Relaxed structures: P21/c Co2Al9(001) on Fm-3m Au(111)

3 cells of Co2Al9(001) on 15 of Au(111), with [110] along [10-1]; the film is strained by +0.1% and −4.0% in the plane and +1.4% along its normal. The learned potential PET-MAD placed the film on the substrate, for up to three pairs of terminations. DFT then relaxed up to 6 Å on each side of the interface, with the rest of the substrate held and the rest of the film rigid, and the same atoms of each slab alone.

The interface (81 Al, 75 Au and 18 Co atoms), relaxed in r2SCAN+rVV10:
174
Lattice="-8.722 0 0 4.361 -12.5892 0 0 0 36" pbc="T T F"
Au -4.359 -10.913 6.528
Au -1.452 -10.913 6.528
Au 1.455 -10.913 6.528
Au -2.906 -8.396 6.528
Au 0.002 -8.396 6.528
Au 2.909 -8.396 6.528
Au -4.359 -5.878 6.528
Au -1.452 -5.878 6.528
Au 1.455 -5.878 6.528
Au -5.813 -3.36 6.528
Au -2.906 -3.36 6.528
Au 0.002 -3.36 6.528
Au -7.267 -0.842 6.528
Au -4.359 -0.842 6.528
Au -1.452 -0.842 6.528
Au -2.907 -10.075 8.956
Au 0 -10.075 8.956
Au 2.908 -10.075 8.956
Au -4.361 -7.558 8.956
Au -1.453 -7.558 8.956
Au 1.454 -7.558 8.956
Au -5.814 -5.04 8.956
Au -2.907 -5.04 8.956
Au 0 -5.04 8.956
Au -7.268 -2.522 8.956
Au -4.361 -2.522 8.956
Au -1.454 -2.522 8.956
Au -5.814 -0.004 8.956
Au -2.907 -0.004 8.956
Au 0 -0.004 8.956
Au -2.907 -11.75 11.327
Au 0 -11.75 11.327
Au 2.907 -11.75 11.327
Au -4.361 -9.232 11.327
Au -1.454 -9.232 11.327
Au 1.454 -9.232 11.327
Au -5.815 -6.714 11.327
Au -2.907 -6.714 11.327
Au 0 -6.714 11.327
Au -4.361 -4.196 11.327
Au -1.454 -4.196 11.327
Au 1.454 -4.196 11.327
Au -5.815 -1.679 11.327
Au -2.907 -1.679 11.327
Au 0 -1.679 11.327
Au 1.421 -10.88 13.646
Au -5.753 -8.39 13.612
Au -2.884 -8.362 13.638
Au -0.018 -8.436 13.64
Au -4.41 -0.866 13.647
Au -4.371 -10.986 13.653
Au -1.438 -10.952 13.687
Au -1.433 -5.808 13.697
Au 1.479 -5.848 13.663
Au -5.864 -3.366 13.684
Au -2.89 -3.369 13.691
Au -1.465 -0.84 13.733
Au -4.317 -5.826 13.769
Au 0.018 -3.309 13.815
Au -7.319 -0.865 13.853
Au -2.941 -10.099 15.916
Au 1.48 -7.689 15.877
Au 1.3 -12.436 15.951
Au 2.88 -10.047 15.98
Au -1.373 -7.497 15.972
Au -4.417 -2.627 15.955
Au -4.253 -7.576 16.083
Au 0.108 -5.074 16.136
Au -5.738 -5.188 16.216
Au -1.508 -2.409 16.151
Au -5.882 -0.035 16.157
Au -2.815 -5.013 16.525
Au 4.277 -12.497 16.591
Au -0.172 -9.968 16.635
Au -7.353 -2.533 16.606
Al -2.354 -8.623 18.035
Al 1.512 -6.693 18.114
Al -5.405 -1.759 18.143
Al -2.704 -11.331 18.23
Al -3.016 -3.018 18.225
Al -2.025 -0.552 18.16
Al -0.075 -11.907 18.31
Al -1.211 -6.24 18.261
Al -0.414 -3.638 18.309
Al 3.345 -10.687 18.374
Al -5.003 -8.084 18.433
Al -6.449 -4.205 18.438
Al 0.986 -9.388 18.797
Al -3.949 -5.538 18.781
Al -8.06 -1.218 18.863
Co -3.675 -9.628 19.743
Co -3.725 -1.183 19.718
Co 0.538 -5.343 19.756
Al -1.443 -10.241 20.29
Al -0.14 -7.494 20.383
Al -6.016 -6.214 20.448
Al -4.639 -3.301 20.367
Al -1.562 -1.973 20.384
Al -4.448 -11.694 20.529
Al 1.532 -11.68 20.499
Al -2.933 -7.488 20.499
Al -5.914 -0.465 20.522
Al -1.642 -4.715 20.55
Al 2.908 -9.029 20.749
Al -7.37 -3.32 20.701
Co 0.632 -9.57 21.206
Co -3.83 -5.412 21.218
Co -8.129 -1.199 21.261
Al -3.696 -9.593 22.239
Al -3.803 -1.165 22.205
Al 0.494 -5.396 22.256
Al -0.478 -11.278 22.582
Al -1.166 -8.702 22.64
Al 1.36 -7.903 22.64
Al -4.818 -7.114 22.645
Al -5.579 -4.539 22.643
Al -3.048 -3.699 22.604
Al -2.997 -12.145 22.698
Al -0.504 -2.897 22.654
Al -1.199 -0.326 22.662
Al 2.097 -10.447 22.998
Al -2.26 -6.233 22.965
Al -6.591 -2.05 22.99
Co -2.273 -10.407 24.039
Co 2.088 -6.211 24.039
Co -2.273 -2.015 24.039
Al 1.186 -12.513 24.614
Al -4.512 -11.095 24.595
Al -3.175 -8.316 24.614
Al -0.151 -6.899 24.595
Al 1.186 -4.12 24.614
Al -4.512 -2.703 24.595
Al -1.556 -12.484 24.924
Al -0.13 -9.667 24.905
Al 2.805 -8.287 24.924
Al -4.491 -5.471 24.905
Al -1.556 -4.091 24.924
Al -0.13 -1.275 24.905
Co 2.049 -10.444 25.472
Co -2.312 -6.247 25.472
Co -6.673 -2.051 25.472
Al -2.303 -10.511 26.511
Al 2.058 -6.315 26.511
Al -2.303 -2.119 26.511
Al 2.87 -12.227 26.765
Al -1.491 -8.031 26.765
Al -5.852 -3.834 26.765
Al 0.277 -11.424 26.95
Al -4.918 -9.763 26.923
Al -4.084 -7.228 26.95
Al -0.557 -5.567 26.923
Al 0.277 -3.031 26.95
Al -4.918 -1.371 26.923
Al 1.188 -8.887 27.189
Al -3.173 -4.691 27.189
Al -7.534 -0.495 27.189
Co -3.166 -9.03 28.276
Co 1.195 -4.833 28.276
Co -3.166 -0.637 28.276
Al -0.938 -9.483 29.007
Al -5.299 -5.286 29.007
Al -0.938 -1.09 29.007
Al -3.389 -11.12 29.157
Al 0.972 -6.924 29.157
Al -3.389 -2.728 29.157
Al 1.733 -11.271 29.339
Al -2.628 -7.075 29.339
Al -6.989 -2.878 29.339
Al -5.227 -8.656 29.387
Al -0.865 -4.46 29.387
Al -5.226 -0.263 29.387
Co 1.272 -9.099 29.504
Co -3.089 -4.903 29.504
Co -7.45 -0.706 29.504

The strained slab of P21/c Co2Al9(001) alone (81 Al and 18 Co atoms), relaxed in r2SCAN+rVV10:
99
Lattice="-8.722 0 0 4.361 -12.5892 0 0 0 25.6" pbc="T T F"
Al -2.836 -11.336 7.144
Al 1.525 -7.14 7.144
Al -2.835 -2.943 7.145
Al 3.177 -10.432 7.188
Al -1.934 -8.657 7.177
Al -1.184 -6.236 7.188
Al -6.295 -4.462 7.177
Al -5.545 -2.04 7.188
Al -1.934 -0.265 7.177
Al -0.354 -11.976 7.302
Al -4.715 -7.779 7.302
Al -0.353 -3.583 7.302
Al 0.648 -9.579 7.749
Al -3.713 -5.383 7.749
Al -8.074 -1.186 7.749
Co -3.731 -9.569 8.502
Co 0.63 -5.372 8.502
Co -3.731 -1.176 8.502
Al -4.541 -11.686 9.328
Al -1.562 -10.34 9.32
Al -0.18 -7.489 9.328
Al -5.923 -6.144 9.32
Al -4.541 -3.293 9.328
Al -1.562 -1.947 9.32
Al 1.456 -11.682 9.463
Al 2.809 -8.893 9.498
Al -2.905 -7.486 9.463
Al -1.552 -4.697 9.498
Al -7.266 -3.289 9.463
Al -5.913 -0.5 9.498
Co 0.591 -9.586 10.175
Co -3.77 -5.39 10.175
Co -8.131 -1.193 10.175
Al -3.781 -9.564 11.104
Al 0.58 -5.367 11.104
Al -3.781 -1.171 11.104
Al -0.473 -11.295 11.546
Al -4.834 -7.099 11.546
Al -0.473 -2.903 11.546
Al -3.022 -12.087 11.554
Al -1.195 -8.713 11.566
Al 1.339 -7.891 11.553
Al -5.556 -4.517 11.566
Al -3.022 -3.695 11.554
Al -1.195 -0.32 11.566
Al 2.109 -10.418 11.888
Al -2.252 -6.221 11.888
Al -6.613 -2.025 11.888
Co -2.275 -10.396 12.951
Co 2.086 -6.2 12.951
Co -2.275 -2.003 12.951
Al 1.183 -12.502 13.527
Al -4.515 -11.084 13.508
Al -3.178 -8.305 13.527
Al -0.154 -6.888 13.508
Al 1.183 -4.109 13.527
Al -4.515 -2.691 13.508
Al -1.558 -12.473 13.836
Al -0.132 -9.656 13.818
Al 2.803 -8.276 13.836
Al -4.493 -5.46 13.818
Al -1.558 -4.08 13.836
Al -0.132 -1.263 13.818
Co 2.047 -10.433 14.385
Co -2.314 -6.236 14.385
Co -6.675 -2.04 14.385
Al -2.305 -10.5 15.424
Al 2.056 -6.304 15.424
Al -2.305 -2.107 15.424
Al 2.867 -12.216 15.677
Al -1.494 -8.019 15.677
Al -5.855 -3.823 15.677
Al -4.921 -9.752 15.836
Al -0.56 -5.556 15.836
Al -4.921 -1.359 15.836
Al 0.274 -11.413 15.863
Al -4.087 -7.216 15.863
Al 0.274 -3.02 15.863
Al 1.186 -8.876 16.102
Al -3.175 -4.68 16.102
Al -7.536 -0.483 16.102
Co -3.169 -9.018 17.189
Co 1.193 -4.822 17.189
Co -3.169 -0.626 17.189
Al -0.941 -9.472 17.92
Al -5.302 -5.275 17.92
Al -0.941 -1.079 17.92
Al -3.391 -11.109 18.07
Al 0.97 -6.913 18.07
Al -3.391 -2.716 18.07
Al 1.731 -11.26 18.252
Al -5.229 -8.645 18.3
Al -2.63 -7.064 18.252
Al -0.868 -4.448 18.3
Al -6.991 -2.867 18.252
Al -5.229 -0.252 18.3
Co 1.269 -9.088 18.416
Co -3.092 -4.891 18.416
Co -7.453 -0.695 18.416

The interface (81 Al, 75 Au and 18 Co atoms), relaxed in r2SCAN+rVV10:
174
Lattice="-8.722 0 0 4.361 -12.5892 0 0 0 35.84" pbc="T T F"
Au -4.359 -10.913 6.521
Au -1.452 -10.913 6.521
Au 1.455 -10.913 6.521
Au -2.906 -8.396 6.521
Au 0.002 -8.396 6.521
Au 2.909 -8.396 6.521
Au -4.359 -5.878 6.521
Au -1.452 -5.878 6.521
Au 1.455 -5.878 6.521
Au -5.813 -3.36 6.521
Au -2.906 -3.36 6.521
Au 0.002 -3.36 6.521
Au -7.267 -0.842 6.521
Au -4.359 -0.842 6.521
Au -1.452 -0.842 6.521
Au -2.907 -10.075 8.949
Au 0 -10.075 8.949
Au 2.908 -10.075 8.949
Au -4.361 -7.558 8.949
Au -1.453 -7.558 8.949
Au 1.454 -7.558 8.949
Au -5.814 -5.04 8.949
Au -2.907 -5.04 8.949
Au 0 -5.04 8.949
Au -7.268 -2.522 8.949
Au -4.361 -2.522 8.949
Au -1.454 -2.522 8.949
Au -5.814 -0.004 8.949
Au -2.907 -0.004 8.949
Au 0 -0.004 8.949
Au -2.907 -11.75 11.32
Au 0 -11.75 11.32
Au 2.907 -11.75 11.32
Au -4.361 -9.232 11.32
Au -1.454 -9.232 11.32
Au 1.454 -9.232 11.32
Au -5.815 -6.714 11.32
Au -2.907 -6.714 11.32
Au 0 -6.714 11.32
Au -4.361 -4.196 11.32
Au -1.454 -4.196 11.32
Au 1.454 -4.196 11.32
Au -5.815 -1.679 11.32
Au -2.907 -1.679 11.32
Au 0 -1.679 11.32
Au 0.044 -8.358 13.616
Au -5.765 -3.403 13.551
Au -2.78 -3.357 13.6
Au 1.574 -10.951 13.688
Au -4.263 -10.944 13.715
Au -1.391 -10.932 13.678
Au -2.868 -8.371 13.715
Au -4.34 -5.926 13.676
Au -1.389 -5.877 13.722
Au -7.208 -0.817 13.703
Au -4.285 -0.779 13.694
Au -1.367 -0.809 13.739
Au -5.752 -8.437 13.768
Au 1.479 -5.848 13.757
Au 0.014 -3.349 13.765
Au -4.245 -2.677 15.758
Au 0.176 -9.973 15.868
Au -7.031 -2.704 15.906
Au -2.705 -9.992 16.049
Au -2.85 -5.154 16.003
Au 3.146 -10.39 16.107
Au 1.468 -7.486 16.097
Au -5.715 -5.213 16.147
Au -1.325 -7.456 16.179
Au -1.516 -2.169 16.164
Au -4.33 -7.757 16.268
Au 0.006 -4.84 16.405
Au -7.076 -0.065 16.386
Au -4.09 -0.072 16.398
Au 3.538 -12.568 17.87
Al 1.493 -11.046 17.922
Al 0.319 -2.22 17.948
Al -5.53 -1.688 17.905
Al -1.244 -10.97 17.954
Co -4.219 -3.785 18.037
Al 2.582 -8.572 18.087
Al -1.896 -4.165 18.11
Al -4.194 -6.104 18.189
Co 0.239 -8.896 18.319
Al 0.312 -6.493 18.347
Al -3.88 -10.455 18.435
Al -6.462 -4.251 18.424
Al -2.909 -1.645 18.419
Al -2.059 -8.328 18.455
Co -7.062 -0.326 19.103
Co 0.022 -12.477 19.216
Co -4.212 -8.196 19.3
Co 0.11 -4.22 19.264
Al 0.712 -10.492 20.348
Al -4.302 -3.962 20.342
Al 4.183 -12.307 20.475
Al -0.096 -8.089 20.515
Al -7.863 -2.292 20.48
Al -6.128 -7.298 20.574
Al -1.678 -3.091 20.628
Al -5.353 -1.467 20.638
Al -1.746 -11.482 20.674
Al 3.346 -9.817 20.692
Al -1.055 -5.656 20.69
Al -3.595 -6.575 20.813
Al -2.82 -0.532 21.019
Al -2.8 -9.051 21.122
Al 1.551 -4.841 21.086
Co -7.166 -0.612 22.013
Co 1.568 -9.013 22.084
Co -2.778 -4.803 22.087
Al -0.648 -9.757 22.637
Al -5.048 -5.453 22.623
Al -3.621 -2.674 22.63
Al -0.675 -1.328 22.597
Al -3.66 -11.097 22.71
Al 0.771 -6.906 22.716
Al -6.424 -2.693 22.849
Al -0.64 -12.494 22.936
Al 2.274 -11.095 22.86
Al -4.983 -8.215 22.907
Al -1.987 -6.886 22.928
Al -0.616 -4.061 22.926
Co -2.807 -9.015 23.538
Co 1.555 -4.818 23.538
Co -2.807 -0.622 23.538
Al 1.539 -9.09 24.595
Al -2.822 -4.893 24.595
Al -7.183 -0.697 24.595
Al 3.313 -12.513 24.943
Al -1.91 -10.798 24.874
Al -1.048 -8.316 24.943
Al -6.271 -6.601 24.874
Al -5.41 -4.12 24.943
Al -1.91 -2.405 24.874
Al -4.547 -10.015 24.962
Al -0.186 -5.819 24.962
Al -4.547 -1.622 24.962
Al 0.719 -11.699 25.337
Al -3.642 -7.502 25.337
Al 0.719 -3.306 25.337
Co -3.643 -11.774 26.299
Co 0.718 -7.577 26.299
Co -3.643 -3.381 26.299
Al -1.455 -12.54 26.965
Al -0.026 -9.711 27
Al -5.816 -8.344 26.965
Al -4.388 -5.515 27
Al -1.455 -4.147 26.965
Al -0.026 -1.318 27
Al -2.793 -9.693 27.141
Al 1.568 -5.496 27.141
Al -2.793 -1.3 27.141
Al 2.908 -11.055 27.168
Al -1.453 -6.859 27.168
Al -5.814 -2.662 27.168
Co 0.715 -11.8 27.928
Co -3.646 -7.604 27.928
Co 0.715 -3.407 27.928
Al -3.667 -11.815 28.732
Al 0.694 -7.619 28.732
Al -3.667 -3.423 28.732
Al -1.105 -10.908 29.201
Al -4.611 -9.364 29.198
Al -5.466 -6.712 29.201
Al -0.25 -5.168 29.198
Al -1.105 -2.515 29.201
Al -4.611 -0.971 29.198
Al 1.589 -10.021 29.262
Al -2.772 -5.824 29.262
Al -7.133 -1.628 29.262
Al -1.898 -8.447 29.382
Al -6.259 -4.251 29.382
Al -1.898 -0.054 29.382

The strained slab of P21/c Co2Al9(001) alone (81 Al and 18 Co atoms), relaxed in r2SCAN+rVV10:
99
Lattice="-8.722 0 0 4.361 -12.5892 0 0 0 25.6" pbc="T T F"
Al -5.457 -1.641 7.039
Al -1.313 -11.044 7.114
Al -1.903 -4.146 7.133
Co -4.206 -3.733 7.142
Al 2.592 -8.677 7.202
Al -4.187 -6.086 7.244
Al 1.883 -11.263 7.254
Al -0.068 -1.918 7.285
Al -6.448 -4.184 7.414
Co 0.283 -9.155 7.548
Al -2.853 -1.617 7.478
Al -3.998 -10.626 7.594
Al -1.979 -8.4 7.567
Al 0.406 -6.598 7.578
Co -7.03 -0.336 8.192
Co 0.108 -12.399 8.315
Co -4.166 -8.19 8.348
Co 0.133 -4.247 8.293
Al -4.228 -3.939 9.404
Al 4.216 -12.41 9.554
Al 0.762 -10.549 9.585
Al -7.725 -2.358 9.565
Al -0.088 -8.158 9.685
Al -6.11 -7.365 9.672
Al -1.602 -3.091 9.693
Al -5.268 -1.444 9.735
Al -1.722 -11.512 9.823
Al 3.376 -9.868 9.784
Al -1.032 -5.678 9.759
Al -3.597 -6.579 9.885
Al 1.563 -4.914 10.146
Al -2.762 -0.547 10.136
Al -2.796 -9.068 10.214
Co -7.116 -0.651 11.137
Co 1.611 -9.045 11.242
Co -2.747 -4.83 11.178
Al -5.017 -5.467 11.721
Al -3.567 -2.69 11.716
Al -0.62 -1.369 11.715
Al -3.634 -11.137 11.812
Al -0.619 -9.798 11.786
Al 0.805 -6.934 11.839
Al -6.369 -2.731 11.942
Al -0.594 -12.511 12.047
Al 2.325 -11.127 11.993
Al -4.943 -8.241 12.015
Al -1.959 -6.912 12.018
Al -0.588 -4.107 12.018
Co -2.77 -9.044 12.641
Co 1.591 -4.848 12.641
Co -2.77 -0.651 12.641
Al 1.576 -9.119 13.699
Al -2.785 -4.923 13.699
Al -7.146 -0.726 13.699
Al 3.349 -12.542 14.047
Al -1.873 -10.827 13.977
Al -1.012 -8.346 14.047
Al -6.234 -6.631 13.977
Al -5.373 -4.15 14.047
Al -1.873 -2.434 13.977
Al -4.511 -10.045 14.066
Al -0.15 -5.848 14.066
Al -4.511 -1.652 14.066
Al 0.756 -11.728 14.441
Al -3.605 -7.532 14.441
Al 0.756 -3.335 14.441
Co -3.606 -11.803 15.403
Co 0.755 -7.607 15.403
Co -3.606 -3.41 15.403
Al -1.419 -12.569 16.069
Al 0.01 -9.741 16.104
Al -5.78 -8.373 16.069
Al -4.351 -5.544 16.104
Al -1.419 -4.177 16.069
Al 0.01 -1.348 16.104
Al -2.756 -9.722 16.245
Al 1.605 -5.526 16.245
Al -2.756 -1.329 16.245
Al 2.945 -11.085 16.272
Al -1.416 -6.888 16.272
Al -5.777 -2.692 16.272
Co 0.752 -11.83 17.032
Co -3.609 -7.633 17.032
Co 0.752 -3.437 17.032
Al -3.631 -11.845 17.836
Al 0.73 -7.648 17.836
Al -3.631 -3.452 17.836
Al -1.068 -10.938 18.305
Al -4.575 -9.393 18.302
Al -5.429 -6.741 18.305
Al -0.214 -5.197 18.302
Al -1.068 -2.545 18.305
Al -4.575 -1.001 18.302
Al 1.625 -10.05 18.366
Al -2.736 -5.854 18.366
Al -7.097 -1.657 18.366
Al -1.861 -8.477 18.486
Al -6.222 -4.28 18.486
Al -1.861 -0.084 18.486
